Relaxed structures from a DFT study of the etch step (*NH)(*O)2SiF + CH3F(g) → (*O)2SiF2···*NH(CH3) (CH3F adding across the Si-N back bond; NH in place of one of the site's O neighbours) on α-cristobalite SiO2(101) with 4.9 single silanols per nm²

They can include metastable forms and reference structures, such as a clean host or a free molecule. Learned potentials proposed many of the starting structures, and made any amorphous part.

A slab (CF2H19NO62Si32), relaxed in r2SCAN+rVV10 with the first 40 atoms held:
117
Lattice="12.8567 0 0 -2.0524 12.6918 0 0 0 25" pbc="T T F"
H 7.08 2.814 6
H 3.353 5.987 6
H -0.375 9.16 6
H 8.755 12.333 6
H 1.73 0.184 6.474
H 10.859 3.357 6.474
H 7.132 6.53 6.474
H 3.405 9.703 6.474
O 5.86 1.102 7.332
O 2.133 4.275 7.332
O 11.262 7.448 7.332
O 7.535 10.621 7.332
Si 6.589 2.542 7.355
Si 2.862 5.715 7.355
Si -0.866 8.888 7.355
Si 8.264 12.061 7.355
Si 2.254 0.295 7.843
O 9.267 0.518 7.774
Si 11.383 3.467 7.843
O 5.539 3.691 7.774
Si 7.656 6.64 7.843
O 1.812 6.864 7.774
Si 3.929 9.813 7.843
O 10.941 10.037 7.774
O 0 2.816 7.898
O 9.129 5.989 7.898
O 5.402 9.162 7.898
O 1.675 12.335 7.898
Si 5.232 0.017 8.345
O 2.383 1.84 8.29
Si 1.505 3.19 8.345
O 11.512 5.013 8.29
Si 10.634 6.363 8.345
O 7.785 8.186 8.29
Si 6.907 9.536 8.345
O 4.058 11.358 8.29
O 7.806 2.577 8.414
O 4.078 5.75 8.414
O 0.351 8.923 8.414
O 9.481 12.096 8.414
Si 9.095 1.716 8.846
Si 5.376 4.896 8.847
Si 1.644 8.062 8.846
O 10.408 2.662 8.869
O 6.683 5.845 8.863
O 2.952 9.014 8.866
Si 10.775 11.238 8.854
O -0.773 12.187 8.864
O 5.289 0.626 9.847
O 1.561 3.815 9.829
O 10.728 7.021 9.816
O 7.006 10.143 9.835
O 8.828 1.146 10.345
O 5.165 4.345 10.348
O 1.404 7.448 10.319
O 10.524 10.701 10.355
O 0.162 2.094 11.236
O 9.263 5.351 11.156
Si 4.715 0.398 11.343
Si 0.943 3.51 11.28
Si 10.084 6.74 11.26
O 5.485 8.628 11.322
Si 6.426 9.947 11.322
O 1.883 11.674 11.344
O -0.127 4.667 11.64
O 3.705 1.613 11.686
O 9.089 7.932 11.653
O 5.661 11.308 11.691
Si 9.432 1.397 11.81
Si 1.959 7.632 11.825
O 10.875 0.694 11.945
Si 5.703 4.581 11.854
O 3.452 7.035 11.927
O -0.263 10.255 11.886
Si -1.746 10.855 11.858
O 7.177 3.929 11.996
O 9.592 2.967 12.134
O 5.848 6.147 12.232
Si 12.405 1.079 12.341
Si 8.713 4.324 12.272
Si 4.947 7.487 12.344
O 2.018 9.171 12.254
O -1.672 12.398 12.337
O 2.1 3.53 12.403
O 11.226 6.644 12.406
Si 1.243 10.583 12.361
O 5.905 0.44 12.455
O 7.573 9.841 12.452
Si 3.471 2.758 12.811
Si -0.287 5.819 12.756
O 0.988 6.798 12.823
Si 8.909 9.026 12.835
O 4.696 3.814 12.853
O 10.171 10.026 12.873
Si 4.917 11.992 12.958
N 8.449 0.688 13.133
F 3.797 10.775 13.182
H 9.129 0.083 13.598
O 12.504 1.724 13.827
H 7.227 2.299 13.772
O 8.825 4.944 13.766
O 5.07 8.023 13.871
O 1.156 11.155 13.879
H 12.38 2.672 13.952
H 9.653 5.344 14.048
H 4.688 8.893 14.039
C 8.03 1.69 14.176
O -0.511 5.06 14.188
O 3.365 2.142 14.302
O 8.794 8.346 14.297
H 2.006 11.207 14.325
H 2.725 1.439 14.444
H 8.862 2.326 14.471
H 7.966 7.903 14.506
F 5.381 11.705 14.489
H 7.668 1.152 15.046
H -0.031 5.388 14.951

A slab (CF2H19NO62Si32), relaxed in r2SCAN+rVV10 with the first 40 atoms held:
117
Lattice="12.8567 0 0 -2.0524 12.6918 0 0 0 25" pbc="T T F"
H 7.08 2.814 6
H 3.353 5.987 6
H -0.375 9.16 6
H 8.755 12.333 6
H 1.73 0.184 6.474
H 10.859 3.357 6.474
H 7.132 6.53 6.474
H 3.405 9.703 6.474
O 5.86 1.102 7.332
O 2.133 4.275 7.332
O 11.262 7.448 7.332
O 7.535 10.621 7.332
Si 6.589 2.542 7.355
Si 2.862 5.715 7.355
Si -0.866 8.888 7.355
Si 8.264 12.061 7.355
Si 2.254 0.294 7.843
O 9.266 0.518 7.774
Si 11.383 3.467 7.843
O 5.539 3.691 7.774
Si 7.656 6.64 7.843
O 1.812 6.864 7.774
Si 3.929 9.813 7.843
O 10.942 10.037 7.774
O 0 2.816 7.898
O 9.129 5.989 7.898
O 5.402 9.162 7.898
O 1.675 12.335 7.898
Si 5.232 0.017 8.345
O 2.383 1.84 8.29
Si 1.505 3.19 8.345
O 11.512 5.013 8.29
Si 10.634 6.363 8.345
O 7.785 8.186 8.29
Si 6.907 9.536 8.345
O 4.058 11.358 8.29
O 7.806 2.577 8.414
O 4.078 5.75 8.414
O 0.351 8.923 8.414
O 9.48 12.096 8.414
Si 9.1 1.716 8.848
Si 10.775 11.238 8.849
O 10.408 2.665 8.868
Si 5.375 4.895 8.852
O 6.682 5.845 8.864
Si 1.643 8.061 8.851
O 2.952 9.013 8.866
O -0.773 12.188 8.864
O 5.299 0.623 9.847
O 1.555 3.845 9.815
O 10.696 7.037 9.806
O 6.993 10.137 9.839
O 1.388 7.465 10.328
O 10.524 10.693 10.346
O 8.876 1.137 10.352
O 5.17 4.346 10.357
O 0.153 2.121 11.19
O 9.219 5.409 11.186
Si 4.695 0.383 11.326
Si 0.908 3.554 11.255
Si 10.052 6.795 11.257
O 5.467 8.633 11.345
Si 6.402 9.958 11.325
O 1.871 11.653 11.313
O -0.162 4.702 11.616
O 9.063 7.999 11.636
O 3.674 1.595 11.65
O 5.635 11.329 11.669
Si 9.436 1.432 11.829
Si 1.919 7.622 11.848
Si -1.753 10.875 11.846
Si 5.672 4.579 11.88
O 3.419 7.043 11.937
O -0.278 10.26 11.912
O 10.891 0.774 12.063
O 9.562 3.006 12.116
O 7.157 3.967 12.063
Si 12.451 1.118 12.332
Si 8.699 4.366 12.303
O 5.792 6.142 12.269
O 1.98 9.16 12.301
O -1.637 12.432 12.267
O 2.074 3.573 12.373
O 11.219 6.745 12.371
Si 4.909 7.496 12.366
Si 1.234 10.585 12.36
O 5.855 0.432 12.474
O 7.541 9.882 12.466
Si 3.407 2.741 12.762
Si -0.36 5.838 12.754
O 0.953 6.772 12.832
Si 8.889 9.077 12.836
O 4.659 3.765 12.851
O 10.133 10.103 12.873
Si 4.894 11.995 12.948
N 8.43 0.701 13.125
F 3.803 10.749 13.163
H 9.106 0.085 13.583
O -0.245 1.831 13.792
H 7.229 2.316 13.791
O 8.877 4.962 13.799
O 5.025 8.032 13.891
O 1.205 11.23 13.86
H 9.769 5.18 14.099
H 4.664 8.912 14.053
C 8.03 1.697 14.182
H 0.637 1.778 14.184
O 3.065 2.044 14.195
O -0.743 5.137 14.171
H 3.359 1.136 14.32
H -0.448 4.231 14.306
O 8.807 8.401 14.297
H 2.018 11.066 14.347
H 8.869 2.328 14.47
H 8.063 7.822 14.485
F 5.337 11.735 14.488
H 7.678 1.156 15.054
